Relaxed surfaces of Y2CoC (Cmcm)

Miller indices refer to the conventional cell with roughly a = 3.7 Å, b = 21.5 Å, c = 3.8 Å. A slab's termination, or an adsorbate's site, needn't be the most stable one. Unless it was free, the lattice is the bulk crystal's, which may come from another functional.

A (170) slab with Y14 beyond the crystal's formula (C20Co20Y54), relaxed in r2SCAN:
94
Lattice="3.7206 0 0 0 33.8802 0 0 0 32.4318" pbc="T T F"
Y 2.79 25.937 7.876
Y 2.79 1.497 8.953
Y 2.79 18.239 9.081
Co 0.93 26.781 9.607
Y 0.93 32.477 9.685
Y 0.93 15.295 9.751
Y 2.79 28.982 9.894
Y 2.79 11.701 10.142
Y 0.93 7.391 10.47
C 2.79 16.542 10.53
Y 0.93 23.997 10.474
C 2.79 33.734 10.472
Co 2.79 26.101 10.553
Y 2.79 4.525 11.338
Y 2.79 21.203 11.526
Co 0.93 30.102 11.739
Co 0.93 12.944 11.781
Y 0.93 1.433 11.924
C 0.93 5.866 12.126
Y 0.93 18.159 12.084
C 0.93 22.519 12.283
Y 2.79 32.153 12.531
Y 2.79 15.075 12.591
Y 0.93 27.018 12.681
Co 2.79 29.295 12.672
Y 0.93 10.11 12.812
Co 2.79 12.253 12.781
C 2.79 2.698 12.885
C 2.79 19.386 13.037
Y 2.79 7.169 13.631
Y 2.79 24.04 13.631
Y 0.93 4.248 14.249
Y 0.93 21.123 14.41
C 0.93 8.618 14.608
Co 0.93 15.835 14.567
C 0.93 25.524 14.571
Co 0.93 32.983 14.566
Y 2.79 1.209 14.861
Y 0.93 29.878 14.95
Y 2.79 18.024 15.035
Y 0.93 12.944 15.086
Co 2.79 32.066 15.305
C 2.79 5.459 15.425
Co 2.79 15.161 15.523
C 2.79 22.36 15.534
Y 2.79 26.846 15.839
Y 2.79 9.924 15.881
Y 0.93 7.013 16.555
Y 0.93 23.97 16.598
Co 0.93 1.776 16.915
C 0.93 28.457 16.904
C 0.93 11.477 17.012
Co 0.93 18.751 17.132
Y 2.79 3.993 17.351
Y 0.93 32.793 17.402
Y 2.79 20.939 17.488
Y 0.93 15.727 17.577
C 2.79 8.318 17.828
Co 2.79 1.102 17.871
Co 2.79 17.833 17.87
C 2.79 25.293 17.867
Y 2.79 29.693 18.028
Y 2.79 12.688 18.188
Y 0.93 9.767 18.806
Y 0.93 26.777 18.807
C 0.93 31.431 19.4
Y 2.79 6.826 19.624
C 0.93 14.238 19.553
Co 0.93 4.684 19.656
Y 0.93 1.862 19.846
Co 0.93 21.521 19.766
Y 2.79 23.799 19.757
Y 0.93 18.663 19.907
C 2.79 28.297 20.155
C 2.79 11.07 20.311
Y 2.79 32.658 20.354
Y 2.79 15.502 20.514
Co 2.79 3.993 20.656
Co 2.79 20.715 20.699
Y 0.93 29.614 20.912
Y 0.93 12.41 21.099
C 0.93 0.395 21.907
Co 0.93 24.716 21.884
Y 2.79 9.544 21.967
C 0.93 17.082 21.965
Y 2.79 26.82 21.964
Y 0.93 5.237 22.295
Y 0.93 21.835 22.544
Y 2.79 1.642 22.686
Y 2.79 18.339 22.752
Co 2.79 24.035 22.83
Y 0.93 32.578 23.357
Y 0.93 15.439 23.485
Y 0.93 24.88 24.561

A (170) slab with Co4Y16 beyond the crystal's formula (C20Co24Y56), relaxed in r2SCAN:
100
Lattice="3.7206 0 0 0 33.8802 0 0 0 32.4318" pbc="T T F"
Y 2.79 8.971 7.853
Y 2.79 25.912 7.853
Y 2.79 1.473 9.071
Y 2.79 18.413 9.071
Co 0.93 9.827 9.575
Co 0.93 26.767 9.575
Y 0.93 15.493 9.694
Y 0.93 32.433 9.694
Y 2.79 12.016 9.855
Y 2.79 28.956 9.855
Y 0.93 7.059 10.458
Co 2.79 9.164 10.542
C 2.79 16.71 10.512
Y 0.93 23.999 10.458
Co 2.79 26.104 10.542
C 2.79 33.65 10.512
Y 2.79 4.315 11.532
Y 2.79 21.255 11.532
Co 0.93 13.08 11.719
Co 0.93 30.02 11.719
Y 0.93 1.277 12.074
Y 0.93 18.217 12.074
C 0.93 5.623 12.297
C 0.93 22.563 12.297
Y 2.79 15.113 12.528
Y 2.79 32.053 12.528
Co 2.79 12.279 12.645
Co 2.79 29.219 12.645
Y 0.93 10.045 12.669
Y 0.93 26.985 12.669
C 2.79 2.506 13.033
C 2.79 19.447 13.033
Y 2.79 7.103 13.636
Y 2.79 24.043 13.636
Y 0.93 4.191 14.414
Y 0.93 21.131 14.414
Co 0.93 15.913 14.524
Co 0.93 32.853 14.524
C 0.93 8.585 14.576
C 0.93 25.525 14.576
Y 0.93 12.91 14.931
Y 0.93 29.85 14.931
Y 2.79 1.112 15.006
Y 2.79 18.052 15.006
Co 2.79 15.109 15.358
Co 2.79 32.049 15.358
C 2.79 5.429 15.543
C 2.79 22.37 15.543
Y 2.79 9.903 15.83
Y 2.79 26.843 15.83
Y 0.93 7.037 16.601
Y 0.93 23.977 16.601
C 0.93 11.511 16.889
C 0.93 28.451 16.889
Co 0.93 1.831 17.074
Co 0.93 18.771 17.074
Y 0.93 15.828 17.425
Y 0.93 32.768 17.425
Y 2.79 4.03 17.5
Y 2.79 20.97 17.5
Co 2.79 1.027 17.908
C 2.79 8.355 17.856
Co 2.79 17.967 17.908
C 2.79 25.296 17.856
Y 2.79 12.749 18.017
Y 2.79 29.689 18.017
Y 0.93 9.837 18.796
Y 0.93 26.777 18.796
C 0.93 14.434 19.398
C 0.93 31.374 19.398
Co 0.93 4.661 19.787
Y 2.79 6.895 19.763
Co 0.93 21.601 19.787
Y 2.79 23.835 19.763
Y 0.93 1.827 19.904
Y 0.93 18.767 19.904
C 2.79 11.317 20.135
C 2.79 28.257 20.135
Y 2.79 15.663 20.358
Y 2.79 32.603 20.358
Co 2.79 3.86 20.713
Co 2.79 20.8 20.713
Y 0.93 12.625 20.899
Y 0.93 29.565 20.899
C 0.93 0.23 21.92
Co 0.93 7.776 21.89
C 0.93 17.17 21.92
Co 0.93 24.716 21.89
Y 2.79 9.881 21.974
Y 2.79 26.821 21.974
Y 0.93 4.924 22.577
Y 0.93 21.864 22.577
Y 2.79 1.447 22.738
Y 2.79 18.387 22.738
Co 2.79 7.113 22.857
Co 2.79 24.054 22.857
Y 0.93 15.467 23.361
Y 0.93 32.407 23.361
Y 0.93 7.969 24.579
Y 0.93 24.909 24.579

A (170) slab with C8Y24 beyond the crystal's formula (C24Co16Y56), relaxed in r2SCAN:
96
Lattice="3.7206 0 0 0 33.8802 0 0 0 31.6694" pbc="T T F"
Y 0.93 10.497 7.873
Y 0.93 27.437 7.873
Y 2.79 7.617 8.647
Y 2.79 24.557 8.647
Y 0.93 4.522 9.371
C 0.93 8.877 9.401
Y 0.93 21.463 9.371
C 0.93 25.817 9.401
Y 2.79 0.791 9.765
Y 2.79 17.731 9.765
Y 0.93 13.377 10.137
Y 0.93 30.317 10.137
C 2.79 5.729 10.157
C 2.79 22.669 10.157
Y 2.79 10.403 10.915
Y 2.79 27.343 10.915
Co 0.93 2.089 11.35
Co 0.93 19.03 11.35
Y 0.93 7.455 11.533
Y 0.93 24.395 11.533
C 0.93 11.844 11.762
C 0.93 28.784 11.762
Y 2.79 4.28 12.176
Y 2.79 21.22 12.176
Co 2.79 1.384 12.352
Y 0.93 16.125 12.426
Co 2.79 18.325 12.352
Y 0.93 33.065 12.426
C 2.79 8.653 12.618
C 2.79 25.593 12.618
Y 2.79 13.131 13.233
Y 2.79 30.071 13.233
Y 0.93 10.21 13.88
Y 0.93 27.15 13.88
C 0.93 14.618 14.207
C 0.93 31.558 14.207
Co 0.93 4.994 14.256
Co 0.93 21.934 14.256
Y 2.79 7.161 14.521
Y 2.79 24.101 14.521
Y 0.93 1.994 14.682
Y 0.93 18.935 14.682
Co 2.79 4.161 15.046
Co 2.79 21.101 15.046
C 2.79 11.461 15.08
C 2.79 28.401 15.08
Y 2.79 15.912 15.503
Y 2.79 32.852 15.503
Y 0.93 13.002 16.166
Y 0.93 29.942 16.166
C 0.93 0.513 16.589
Co 0.93 7.813 16.623
C 0.93 17.453 16.589
Co 0.93 24.753 16.623
Y 2.79 9.979 16.988
Y 2.79 26.919 16.988
Y 0.93 4.813 17.148
Y 0.93 21.753 17.148
Co 2.79 6.98 17.413
Co 2.79 23.92 17.413
C 2.79 14.296 17.462
C 2.79 31.236 17.462
Y 2.79 1.764 17.789
Y 2.79 18.704 17.789
Y 0.93 15.783 18.437
Y 0.93 32.723 18.437
C 0.93 3.321 19.051
C 0.93 20.261 19.051
Y 2.79 12.789 19.244
Y 2.79 29.729 19.244
Co 0.93 10.589 19.317
Co 0.93 27.529 19.317
Y 0.93 7.694 19.493
Y 0.93 24.634 19.493
C 2.79 0.13 19.907
C 2.79 17.07 19.907
Y 2.79 4.519 20.136
Y 2.79 21.459 20.136
Co 2.79 9.884 20.319
Co 2.79 26.824 20.319
Y 0.93 1.57 20.754
Y 0.93 18.51 20.754
C 0.93 6.245 21.513
Y 2.79 15.537 21.532
C 0.93 23.185 21.513
Y 2.79 32.477 21.532
Y 0.93 11.183 21.905
Y 0.93 28.123 21.905
C 2.79 3.097 22.269
Y 2.79 7.451 22.298
C 2.79 20.037 22.269
Y 2.79 24.391 22.298
Y 0.93 4.357 23.022
Y 0.93 21.297 23.022
Y 2.79 1.477 23.796
Y 2.79 18.417 23.796

A (170) slab with C6Y22 beyond the crystal's formula (C22Co16Y54), relaxed in r2SCAN:
92
Lattice="3.7206 0 0 0 33.8802 0 0 0 31.6694" pbc="T T F"
Y 0.93 10.478 7.872
Y 2.79 24.309 8.625
Y 2.79 7.607 8.66
Y 0.93 21.376 9.327
Y 0.93 4.494 9.368
C 0.93 8.867 9.407
Y 2.79 17.785 9.744
Y 2.79 0.935 9.77
Y 0.93 13.35 10.138
C 2.79 22.63 10.1
Y 0.93 30.203 10.144
C 2.79 5.71 10.154
Y 2.79 10.389 10.918
Y 2.79 27.346 11.019
Co 0.93 2.095 11.406
Co 0.93 18.985 11.385
Y 0.93 7.443 11.542
Y 0.93 24.255 11.619
C 0.93 11.828 11.771
C 0.93 28.693 11.795
Y 2.79 4.282 12.189
Y 2.79 21.119 12.155
Co 2.79 1.361 12.387
Y 0.93 16.098 12.412
Co 2.79 18.269 12.377
Y 0.93 33.067 12.406
C 2.79 8.642 12.617
C 2.79 25.524 12.578
Y 2.79 13.115 13.241
Y 2.79 30.07 13.264
Y 0.93 10.202 13.881
Y 0.93 27.14 13.926
Co 0.93 21.887 14.119
C 0.93 14.603 14.207
C 0.93 31.551 14.202
Co 0.93 5.026 14.285
Y 2.79 7.167 14.533
Y 2.79 24.063 14.57
Y 0.93 1.985 14.675
Y 0.93 18.956 14.678
Co 2.79 4.111 15.001
C 2.79 11.441 15.087
Co 2.79 21.191 15.061
C 2.79 28.393 15.07
Y 2.79 15.915 15.489
Y 2.79 32.85 15.492
Y 0.93 12.996 16.177
Y 0.93 29.941 16.193
C 0.93 0.518 16.612
Co 0.93 7.719 16.611
C 0.93 17.469 16.581
Co 0.93 24.799 16.676
Y 2.79 9.955 16.992
Y 2.79 26.925 17.007
Y 0.93 4.849 17.107
Y 0.93 21.743 17.14
Co 2.79 23.884 17.392
C 2.79 14.307 17.458
C 2.79 31.24 17.484
Co 2.79 7.026 17.555
Y 2.79 1.772 17.756
Y 2.79 18.707 17.788
Y 0.93 15.794 18.426
Y 0.93 32.723 18.42
C 0.93 3.391 19.101
C 0.93 20.265 19.055
Co 0.93 10.644 19.294
Y 2.79 12.812 19.253
Co 0.93 27.548 19.293
Y 2.79 29.723 19.28
Y 0.93 7.795 19.517
Y 0.93 24.626 19.489
C 2.79 0.223 19.887
C 2.79 17.078 19.898
Y 2.79 4.66 20.059
Y 2.79 21.463 20.131
Co 2.79 9.931 20.288
Co 2.79 26.811 20.272
Y 0.93 1.571 20.662
Y 0.93 18.517 20.752
Y 2.79 15.554 21.529
C 0.93 23.195 21.521
Y 2.79 32.595 21.539
C 0.93 6.289 21.575
Y 0.93 11.138 21.925
Y 0.93 27.964 21.911
Y 2.79 7.546 22.346
C 2.79 20.037 22.264
Y 2.79 24.409 22.31
Y 0.93 21.296 23.012
Y 0.93 4.612 23.053
Y 2.79 18.424 23.798

A (170) slab with C4Y18 beyond the crystal's formula (C22Co18Y54), relaxed in r2SCAN:
94
Lattice="3.7206 0 0 0 33.8802 0 0 0 31.7747" pbc="T T F"
Y 0.93 13.169 7.932
Y 2.79 10.31 8.728
Y 2.79 26.987 8.695
Y 0.93 7.204 9.429
Y 0.93 24.08 9.42
C 0.93 11.571 9.461
Y 2.79 20.326 9.711
Y 2.79 3.664 9.84
Y 0.93 16.101 10.122
C 2.79 8.421 10.201
C 2.79 25.325 10.182
Y 0.93 32.928 10.244
Co 2.79 17.951 10.781
Y 2.79 13.107 10.988
Y 2.79 30.054 11.082
Co 0.93 21.723 11.339
Co 0.93 4.811 11.451
Y 0.93 10.153 11.617
Y 0.93 26.959 11.69
C 0.93 31.377 11.847
C 0.93 14.522 11.852
Y 2.79 6.986 12.234
Y 2.79 23.818 12.243
Co 2.79 21.005 12.317
Y 0.93 1.928 12.477
Co 2.79 4.092 12.452
Y 0.93 18.803 12.497
C 2.79 28.22 12.623
C 2.79 11.351 12.686
Y 2.79 15.882 13.22
Y 2.79 32.793 13.331
Y 0.93 12.957 13.929
Y 0.93 29.863 13.994
C 0.93 0.352 14.184
Co 0.93 24.648 14.21
Co 0.93 7.711 14.263
C 0.93 17.333 14.38
Y 2.79 9.88 14.608
Y 2.79 26.798 14.634
Y 0.93 21.674 14.687
Y 0.93 4.741 14.75
Co 2.79 6.893 15.071
Co 2.79 23.862 15.074
C 2.79 31.075 15.132
C 2.79 14.201 15.165
Y 2.79 1.734 15.578
Y 2.79 18.617 15.553
Y 0.93 15.712 16.204
Y 0.93 32.709 16.229
C 0.93 3.246 16.617
Co 0.93 10.553 16.711
C 0.93 20.251 16.65
Co 0.93 27.465 16.708
Y 2.79 12.705 17.032
Y 0.93 24.528 17.148
Y 2.79 29.652 17.095
Y 0.93 7.566 17.174
C 2.79 0.113 17.402
Co 2.79 9.735 17.519
C 2.79 17.094 17.599
Co 2.79 26.678 17.572
Y 2.79 21.464 17.788
Y 2.79 4.489 17.853
Y 0.93 18.533 18.451
Y 0.93 1.564 18.562
C 0.93 6.096 19.095
C 0.93 23.106 19.159
Co 0.93 13.355 19.33
Y 2.79 15.518 19.305
Y 2.79 32.523 19.285
Y 0.93 10.46 19.548
Y 0.93 27.508 19.539
Co 0.93 30.321 19.465
C 2.79 2.924 19.93
C 2.79 19.949 19.936
Y 2.79 24.368 20.093
Y 2.79 7.294 20.165
Co 2.79 12.635 20.331
Co 2.79 29.603 20.443
Y 0.93 21.272 20.701
Y 0.93 4.339 20.794
Co 0.93 33.375 21.003
Y 2.79 18.398 21.538
C 0.93 9.025 21.581
C 0.93 26.001 21.6
Y 2.79 1.346 21.661
Y 0.93 13.782 21.942
Y 0.93 30.999 22.072
C 2.79 5.875 22.321
Y 2.79 10.242 22.353
Y 2.79 27.246 22.362
Y 0.93 7.136 23.054
Y 0.93 24.339 23.087
Y 2.79 4.278 23.85

A (170) slab with C4Y20 beyond the crystal's formula (C20Co16Y52), relaxed in r2SCAN:
88
Lattice="3.7206 0 0 0 33.8802 0 0 0 30.2757" pbc="T T F"
Y 2.79 12.85 7.968
Y 2.79 29.79 7.968
Y 0.93 9.911 8.639
Y 0.93 26.851 8.639
Y 2.79 6.354 9.026
Y 2.79 23.294 9.026
Y 0.93 1.763 9.444
C 2.79 11.153 9.425
Y 0.93 18.703 9.444
C 2.79 28.093 9.425
Y 2.79 15.862 10.343
Y 2.79 32.803 10.343
Co 0.93 7.5 10.671
Co 0.93 24.441 10.671
Y 0.93 12.775 10.965
Y 0.93 29.715 10.965
C 0.93 0.274 11.114
C 0.93 17.214 11.114
Y 2.79 9.641 11.467
Y 2.79 26.581 11.467
Y 0.93 4.622 11.688
Co 2.79 6.774 11.658
Y 0.93 21.562 11.687
Co 2.79 23.714 11.658
C 2.79 14.051 11.905
C 2.79 30.991 11.905
Y 2.79 1.644 12.574
Y 2.79 18.584 12.574
Y 0.93 15.662 13.249
Y 0.93 32.602 13.249
Co 0.93 10.459 13.441
Co 0.93 27.399 13.44
C 0.93 3.129 13.501
C 0.93 20.069 13.501
Y 0.93 7.469 13.943
Y 2.79 12.594 13.91
Y 0.93 24.409 13.943
Y 2.79 29.534 13.91
Co 2.79 9.64 14.286
Co 2.79 26.58 14.287
C 2.79 16.914 14.394
C 2.79 33.854 14.394
Y 2.79 4.446 14.772
Y 2.79 21.386 14.772
Y 0.93 1.541 15.503
Y 0.93 18.481 15.503
C 0.93 6.013 15.882
C 0.93 22.953 15.882
Co 0.93 13.287 15.989
Co 0.93 30.227 15.989
Y 2.79 15.458 16.333
Y 2.79 32.398 16.333
Y 0.93 10.333 16.366
Y 0.93 27.273 16.366
C 2.79 2.858 16.774
Co 2.79 12.468 16.835
C 2.79 19.798 16.774
Co 2.79 29.408 16.835
Y 2.79 7.265 17.027
Y 2.79 24.205 17.027
Y 0.93 4.343 17.701
Y 0.93 21.283 17.701
C 0.93 8.876 18.371
C 0.93 25.816 18.371
Y 2.79 1.365 18.588
Co 0.93 16.153 18.618
Y 2.79 18.305 18.588
Co 0.93 33.093 18.618
Y 0.93 13.286 18.808
Y 0.93 30.226 18.808
C 2.79 5.713 19.162
C 2.79 22.653 19.162
Y 2.79 10.152 19.311
Y 2.79 27.092 19.311
Co 2.79 15.427 19.605
Co 2.79 32.366 19.605
Y 0.93 7.065 19.932
Y 0.93 24.004 19.932
Y 2.79 4.224 20.832
Y 2.79 21.164 20.832
C 0.93 11.774 20.85
C 0.93 28.714 20.85
Y 0.93 16.573 21.25
Y 0.93 33.513 21.25
Y 2.79 13.016 21.637
Y 2.79 29.956 21.637
Y 0.93 10.077 22.308
Y 0.93 27.017 22.308

A (170) slab with Y16 beyond the crystal's formula (C18Co18Y52), relaxed in r2SCAN:
88
Lattice="3.7206 0 0 0 33.8802 0 0 0 30.2788" pbc="T T F"
Y 2.79 15.353 7.938
Y 2.79 32.786 8.025
Y 0.93 29.836 8.603
Y 0.93 12.464 8.728
Y 2.79 26.361 8.964
Y 2.79 8.645 9.096
Y 0.93 4.847 9.278
Y 0.93 21.323 9.333
C 2.79 13.72 9.462
C 2.79 31.068 9.463
Y 2.79 18.475 10.238
Co 2.79 6.177 10.287
Y 2.79 1.667 10.44
Co 0.93 27.401 10.522
Co 0.93 10.113 10.682
Y 0.93 15.39 10.934
C 0.93 19.829 10.986
Y 0.93 32.54 11.023
Y 2.79 29.366 11.386
Y 0.93 24.343 11.481
Y 2.79 12.255 11.555
Co 2.79 9.444 11.687
Co 2.79 26.456 11.688
C 2.79 16.69 11.834
Y 0.93 7.246 11.873
C 2.79 33.871 11.996
Y 2.79 21.282 12.39
Y 2.79 4.552 12.856
Y 0.93 18.342 13.151
C 0.93 22.788 13.261
Co 0.93 30.179 13.414
Y 0.93 1.436 13.476
Co 0.93 13.131 13.494
Y 0.93 27.138 13.83
C 0.93 5.815 13.851
Y 2.79 15.295 13.882
Y 0.93 10.184 14.044
Y 2.79 32.28 14.002
Co 2.79 29.297 14.213
C 2.79 19.63 14.265
Co 2.79 12.372 14.39
C 2.79 2.692 14.516
Y 2.79 24.116 14.555
Y 2.79 7.208 15.043
Y 0.93 21.196 15.275
Y 0.93 4.289 15.763
C 0.93 25.712 15.802
Co 0.93 16.033 15.929
C 0.93 8.774 16.054
Co 0.93 32.988 16.105
Y 2.79 18.221 16.275
Y 0.93 30.004 16.317
Y 0.93 13.11 16.437
Y 2.79 1.266 16.488
C 2.79 22.59 16.467
Co 2.79 15.274 16.825
Y 2.79 26.968 16.842
Co 2.79 32.106 16.904
C 2.79 5.617 17.057
Y 2.79 10.062 17.167
Y 0.93 23.852 17.463
Y 0.93 7.122 17.928
C 0.93 28.414 18.323
Y 2.79 21.158 18.445
C 0.93 11.714 18.484
Co 0.93 1.949 18.631
Co 0.93 18.961 18.63
Y 2.79 4.062 18.838
Y 0.93 16.15 18.764
Y 0.93 32.919 18.933
C 2.79 8.576 19.332
Y 2.79 29.745 19.295
Y 2.79 13.014 19.384
Co 2.79 18.292 19.636
Co 2.79 1.003 19.796
Y 0.93 26.738 19.879
Co 0.93 22.227 20.032
Y 0.93 9.929 20.08
C 0.93 14.684 20.857
C 0.93 31.217 20.855
Y 2.79 7.081 20.985
Y 2.79 23.558 21.04
Y 0.93 19.759 21.222
Y 0.93 2.044 21.354
Y 2.79 15.94 21.591
Y 2.79 32.449 21.715
Y 0.93 29.499 22.293
Y 0.93 13.051 22.38
